Relaxed structures: Im-3m Nb(100) on Pmc21 AlInN2(010) [wurtzite (10-10)]

5 cells of Nb(100) on 3 of AlInN2(010), with [001] along [100]; the film is strained by −0.2% and −2.2% in the plane and +1.6% along its normal. The learned potential PET-MAD placed the film on the substrate, for up to three pairs of terminations. DFT then relaxed up to 6 Å on each side of the interface, with the rest of the substrate held and the rest of the film rigid, and the same atoms of each slab alone.

The interface (Al24In24N48Nb35), relaxed in r2SCAN+rVV10:
131
Lattice="3.288 0 0 0 16.1045 0 0 0 46.08" pbc="T T F"
N 3.288 3.134 6.632
N 3.288 8.502 6.632
N 3.288 13.871 6.632
In 3.286 5.17 6.79
In 3.286 10.538 6.79
In 3.286 15.906 6.79
Al 1.645 2.661 7.415
Al 1.645 8.029 7.415
Al 1.645 13.397 7.415
N 1.642 0.783 7.654
N 1.642 6.151 7.654
N 1.642 11.519 7.654
N 1.643 3.475 9.18
N 1.643 8.843 9.18
N 1.643 14.212 9.18
Al 1.644 5.346 9.395
Al 1.644 10.714 9.395
Al 1.644 16.082 9.395
N 3.287 0.509 10.21
N 3.287 5.878 10.21
N 3.287 11.246 10.21
In 3.287 2.694 10.274
In 3.287 8.062 10.274
In 3.287 13.43 10.274
In 0 5.364 12.305
In 0 10.732 12.305
In 0 16.101 12.305
N 0 3.183 12.384
N 0 8.551 12.384
N 0 13.919 12.384
Al 1.644 2.673 13.248
Al 1.644 8.041 13.248
Al 1.644 13.409 13.248
N 1.644 0.796 13.4
N 1.644 6.164 13.4
N 1.644 11.533 13.4
N 1.644 3.481 14.944
N 1.644 8.849 14.944
N 1.644 14.217 14.944
Al 1.644 5.357 15.096
Al 1.644 10.725 15.096
Al 1.644 16.093 15.096
N 0 0.499 15.96
In 0 2.68 16.04
N 0 5.867 15.96
In 0 8.048 16.04
N 0 11.235 15.96
In 0 13.416 16.04
N 0 3.183 18.146
In 0 5.364 18.067
N 0 8.551 18.146
In 0 10.732 18.067
N 0 13.919 18.146
In 0 16.101 18.067
Al 1.644 2.673 19.01
Al 1.644 8.041 19.01
Al 1.644 13.409 19.01
N 1.644 0.796 19.163
N 1.644 6.164 19.163
N 1.644 11.533 19.163
N 1.644 3.481 20.706
N 1.644 8.849 20.706
N 1.644 14.217 20.706
Al 1.644 5.357 20.859
Al 1.644 10.725 20.859
Al 1.644 16.093 20.859
N 0 0.499 21.722
N 0 5.867 21.722
N 0 11.235 21.722
In 0 2.68 21.802
In 0 8.048 21.802
In 0 13.416 21.802
In 3.225 5.317 23.793
In 0 10.747 23.814
In 0.018 0.012 23.864
N 3.251 3.141 23.92
N 3.247 8.575 23.868
N 0.072 13.94 23.907
Al 1.6 8.056 24.7
Al 1.607 2.654 24.834
N 1.578 6.186 24.831
Al 1.723 13.429 24.785
N 1.646 11.551 24.903
N 1.661 0.779 25.038
N 1.549 3.561 26.448
N 1.597 8.856 26.37
Al 1.511 5.427 26.502
N 1.85 14.209 26.486
Al 1.596 10.716 26.564
Al 1.733 16.06 26.721
N 3.155 5.825 27.47
N 3.249 11.227 27.491
In 3.251 8.194 27.597
In 0.284 13.441 27.704
In 3.188 3.318 27.833
N 0.05 0.364 27.858
Nb 1.429 1.383 29.249
Nb 2.368 5.754 29.414
Nb 2.557 11.279 29.437
Nb 2.507 15.164 29.691
Nb 1.673 8.542 29.95
Nb 0.232 3.598 30.933
Nb 0.592 13.267 31.06
Nb 0.454 0.46 31.465
Nb 0.385 6.825 31.47
Nb 0.437 10.14 31.509
Nb 2.087 5.157 32.91
Nb 1.981 2.075 32.984
Nb 2.164 11.741 32.97
Nb 2.146 14.844 32.974
Nb 2.026 8.439 33.087
Nb 0.442 0.389 34.64
Nb 0.442 3.61 34.64
Nb 0.442 6.831 34.64
Nb 0.442 10.052 34.64
Nb 0.442 13.272 34.64
Nb 2.086 1.999 36.323
Nb 2.086 5.22 36.323
Nb 2.086 8.441 36.323
Nb 2.086 11.662 36.323
Nb 2.086 14.883 36.323
Nb 0.44 0.386 37.996
Nb 0.44 3.607 37.996
Nb 0.44 6.828 37.996
Nb 0.44 10.049 37.996
Nb 0.44 13.27 37.996
Nb 2.083 1.994 39.5
Nb 2.083 5.215 39.5
Nb 2.083 8.436 39.5
Nb 2.083 11.657 39.5
Nb 2.083 14.877 39.5

The strained slab of Im-3m Nb(100) alone (Nb35), relaxed in r2SCAN+rVV10:
35
Lattice="3.288 0 0 0 16.1045 0 0 0 23.04" pbc="T T F"
Nb 2.033 2.002 6.659
Nb 2.033 5.223 6.659
Nb 2.033 8.444 6.659
Nb 2.033 11.664 6.659
Nb 2.033 14.885 6.659
Nb 0.389 0.393 8.163
Nb 0.389 3.614 8.163
Nb 0.389 6.835 8.163
Nb 0.389 10.056 8.163
Nb 0.389 13.277 8.163
Nb 2.034 2.004 9.819
Nb 2.034 5.225 9.819
Nb 2.034 8.446 9.819
Nb 2.034 11.667 9.819
Nb 2.034 14.888 9.819
Nb 0.39 0.395 11.518
Nb 0.39 3.616 11.518
Nb 0.39 6.837 11.518
Nb 0.39 10.058 11.518
Nb 0.39 13.279 11.518
Nb 2.034 2.006 13.2
Nb 2.034 5.227 13.2
Nb 2.034 8.448 13.2
Nb 2.034 11.668 13.2
Nb 2.034 14.889 13.2
Nb 0.389 0.393 14.874
Nb 0.389 3.613 14.874
Nb 0.389 6.834 14.874
Nb 0.389 10.055 14.874
Nb 0.389 13.276 14.874
Nb 2.031 2 16.378
Nb 2.031 5.221 16.378
Nb 2.031 8.442 16.378
Nb 2.031 11.663 16.378
Nb 2.031 14.884 16.378
